Relaxed crystal structures

CuHf3S6 (P31m), relaxed in r2SCAN:
{"group": "P31m", "cell": {"a": 6.272, "c": 6.08}, "sites": [["Cu", "1a", 0, 0, 0.612], ["Hf", "3c", 0.3378, 0, -0.0012], ["S", "1a", 0, 0, 0.237], ["S", "2b", "1/3", "2/3", 0.2378], ["S", "3c", 0.6614, 0, 0.7513]]}

CuHf3S6 (P-31m), relaxed in r2SCAN:
{"group": "P-31m", "cell": {"a": 6.211, "c": 5.956}, "sites": [["Cu", "1b", 0, 0, 0.5], ["Hf", "1a", 0, 0, 0], ["Hf", "2c", "1/3", "2/3", 0], ["S", "6k", 0.3332, 0, 0.251]]}

CuHf3S6 (P31m), relaxed in PBEsol:
{"group": "P31m", "cell": {"a": 6.182, "c": 5.965}, "sites": [["Cu", "1a", 0, 0, 0.616], ["Hf", "3c", 0.3367, 0, -0.0099], ["S", "1a", 0, 0, 0.2349], ["S", "2b", "1/3", "2/3", 0.2365], ["S", "3c", 0.6559, 0, 0.7347]]}

CuTi3S6 (P-31m), relaxed in r2SCAN:
{"group": "P-31m", "cell": {"a": 5.905, "c": 5.846}, "sites": [["Cu", "1b", 0, 0, 0.5], ["Ti", "1a", 0, 0, 0], ["Ti", "2c", "1/3", "2/3", 0], ["S", "6k", 0.3347, 0, 0.2457]]}

Cu5SeS2 (Cmc21), relaxed in r2SCAN:
{"group": "Cmc2_1", "cell": {"a": 11.705, "b": 6.565, "c": 6.901}, "sites": [["Se", "4a", 0, 0.3292, 0.25], ["S", "8b", 0.1609, 0.8355, 0.2546], ["Cu", "8b", 0.3236, 0, 0.2002], ["Cu", "4a", 0, 0.2826, 0.5935], ["Cu", "8b", 0.1176, 0.9031, 0.5596]]}

Cu5TeS2 (Cmc21), relaxed in r2SCAN:
{"group": "Cmc2_1", "cell": {"a": 11.743, "b": 6.823, "c": 7.116}, "sites": [["Te", "4a", 0, 0.3262, 0.25], ["S", "8b", 0.1618, 0.8419, 0.2649], ["Cu", "8b", 0.3168, 0.0218, 0.2197], ["Cu", "4a", 0, 0.2911, 0.6094], ["Cu", "8b", 0.1123, 0.9432, 0.5472]]}

CuZr3S6 (P31m), relaxed in r2SCAN:
{"group": "P31m", "cell": {"a": 6.339, "c": 6.061}, "sites": [["Cu", "1a", 0, 0, 0.614], ["Zr", "3c", 0.3383, 0, -0.0062], ["S", "1a", 0, 0, 0.2357], ["S", "2b", "1/3", "2/3", 0.2353], ["S", "3c", 0.6616, 0, 0.7428]]}

Cu13Se2S5 (P21), relaxed in r2SCAN:
{"group": "P2_1", "cell": {"a": 10.237, "b": 6.788, "c": 10.354, "beta": 118.35}, "sites": [["Se", "2a", 0.1927, 0.2624, 0.2384], ["S", "2a", 0.4935, 0.2514, 0.1081], ["S", "2a", 0.7783, 0.2216, 0.9829], ["S", "2a", 0.0674, 0.2247, 0.8314], ["Se", "2a", 0.3461, 0.25, 0.6774], ["S", "2a", 0.618, 0.2456, 0.5271], ["S", "2a", 0.9168, 0.2549, 0.4144], ["Cu", "2a", 0.3065, 0.1879, 0.8876], ["Cu", "2a", 0.613, 0.2585, 0.7443], ["Cu", "2a", 0.8674, 0.2894, 0.6129], ["Cu", "2a", 0.1408, 0.1779, 0.4329], ["Cu", "2a", 0.439, 0.1721, 0.2875], ["Cu", "2a", 0.7391, 0.2683, 0.1805], ["Cu", "2a", 0.1004, 0.5713, 0.1231], ["Cu", "2a", 0.8058, 0.5329, 0.9337], ["Cu", "2a", 0.0077, 0.5385, 0.8358], ["Cu", "2a", 0.437, 0.5669, 0.0487], ["Cu", "2a", 0.2871, 0.5801, 0.6129], ["Cu", "2a", 0.5876, 0.568, 0.4865], ["Cu", "2a", 0.9052, 0.5735, 0.3548]]}

CuTa3S6 (Cmc21), relaxed in r2SCAN:
{"group": "Cmc2_1", "cell": {"a": 10.052, "b": 5.803, "c": 13.049}, "sites": [["Cu", "4a", 0, 0.3348, 0.294], ["Ta", "4a", 0, -0.005, 0.0101], ["Ta", "8b", 0.3331, 0.008, 0.01], ["S", "4a", 0, 0.3351, 0.1268], ["S", "4a", 0, 0.3327, 0.8929], ["S", "8b", 0.1676, 0.8378, 0.1283], ["S", "8b", 0.1686, 0.8387, 0.8894]]}

CuTa3S6 (P6322), relaxed in r2SCAN:
{"group": "P6_322", "cell": {"a": 5.794, "c": 12.249}, "sites": [["Cu", "2c", "1/3", "2/3", 0.25], ["Ta", "2a", 0, 0, 0], ["Ta", "4f", "1/3", "2/3", -0.0009], ["S", "12i", 0.3334, 0.0034, 0.1265]]}

CuScTi2S6 (P312), relaxed in r2SCAN:
{"group": "P312", "cell": {"a": 6.091, "c": 5.832}, "sites": [["Sc", "1a", 0, 0, 0], ["Ti", "1c", "1/3", "2/3", 0], ["Ti", "1e", "2/3", "1/3", 0], ["Cu", "1d", "1/3", "2/3", 0.5], ["S", "6l", 0.3469, -0.0003, 0.2432]]}

CuScTi2S6 (Cm), relaxed in r2SCAN:
{"group": "Cm", "cell": {"a": 6.161, "b": 10.629, "c": 5.951, "beta": 88.98}, "sites": [["Sc", "2a", 0, 0, 0], ["Ti", "4b", 0.0121, 0.3275, -0.0076], ["S", "2a", 0.3508, 0, 0.221], ["S", "4b", 0.8236, 0.176, 0.2279], ["S", "2a", 0.667, 0, 0.7579], ["S", "4b", 0.1772, 0.1737, 0.7531], ["Cu", "2a", 0.3359, 0, 0.5979]]}

CuCrTi2S6 (Cm), relaxed in r2SCAN:
{"group": "Cm", "cell": {"a": 6.016, "b": 10.317, "c": 6.002, "beta": 90.76}, "sites": [["Cr", "2a", 0, 0, 0], ["Ti", "4b", 0.0216, 0.328, -0.0037], ["S", "2a", 0.3389, 0, 0.2148], ["S", "4b", 0.8417, 0.1665, 0.2294], ["S", "2a", 0.6752, 0, 0.7621], ["S", "4b", 0.1644, 0.1659, 0.7628], ["Cu", "2a", 0.3382, 0, 0.5845]]}

CuCrTi2S6 (P312), relaxed in r2SCAN:
{"group": "P312", "cell": {"a": 5.923, "c": 5.816}, "sites": [["Cr", "1a", 0, 0, 0], ["Ti", "1c", "1/3", "2/3", 0], ["Ti", "1e", "2/3", "1/3", 0], ["Cu", "1d", "1/3", "2/3", 0.5], ["S", "6l", 0.3315, 0.0009, 0.2414]]}

CuScTi2S6 (I41/amd), relaxed in r2SCAN:
{"group": "I4_1/amd", "origin": 2, "cell": {"a": 7.151, "c": 30.206}, "sites": [["Cu", "8e", 0, 0.25, 0.2073], ["Sc", "8c", 0, 0, 0], ["Ti", "16h", 0, 0.9896, 0.3337], ["S", "16h", 0, 1.0022, 0.2539], ["S", "16h", 0, 0.0165, 0.0848], ["S", "16h", 0, 0.0135, 0.4147]]}

CuScTi2S6 (Cm), no spin, relaxed in r2SCAN:
{"group": "Cm", "cell": {"a": 18.511, "b": 10.611, "c": 5.949, "beta": 90.12}, "sites": [["Cu", "2a", 0, 0, 0], ["Cu", "2a", 0.3274, 0, 0.0154], ["Cu", "2a", 0.6574, 0, 0.9912], ["Sc", "2a", 0.8838, 0, 0.3989], ["Sc", "4b", 0.3841, 0.1686, 0.4052], ["Ti", "2a", 0.2115, 0, 0.4087], ["Ti", "2a", 0.5467, 0, 0.3864], ["Ti", "4b", 0.0514, 0.1741, 0.3887], ["Ti", "4b", 0.2219, 0.3284, 0.4043], ["S", "2a", 0.0014, 0, 0.6227], ["S", "2a", 0.1103, 0, 0.1621], ["S", "2a", 0.3222, 0, 0.6375], ["S", "2a", 0.4427, 0, 0.1518], ["S", "2a", 0.66, 0, 0.615], ["S", "2a", 0.7684, 0, 0.162], ["S", "4b", 0.0023, 0.3342, 0.6288], ["S", "4b", 0.1057, 0.3308, 0.1593], ["S", "4b", 0.1606, 0.1669, 0.6282], ["S", "4b", 0.2675, 0.1687, 0.1618], ["S", "4b", 0.3214, 0.334, 0.6408], ["S", "4b", 0.4441, 0.3309, 0.1545]]}

CuScTi2S6 (P1), relaxed in r2SCAN:
{"group": "P1", "cell": {"a": 6.127, "b": 6.177, "c": 6.961, "alpha": 63.81, "beta": 89.5, "gamma": 120.11}, "sites": [["Sc", "1a", 0, 0, 0], ["Ti", "1a", 0.3429, 0.6628, 0.99], ["Ti", "1a", 0.685, 0.348, 0.9917], ["S", "1a", 0.2759, 0.8491, 0.2257], ["S", "1a", 0.9268, 0.2034, 0.2227], ["S", "1a", 0.5724, 0.497, 0.2255], ["S", "1a", 0.7361, 0.163, 0.7563], ["S", "1a", 0.0897, 0.8298, 0.7562], ["S", "1a", 0.4364, 0.5091, 0.7537], ["Cu", "1a", 0.1402, 0.5984, 0.6005]]}
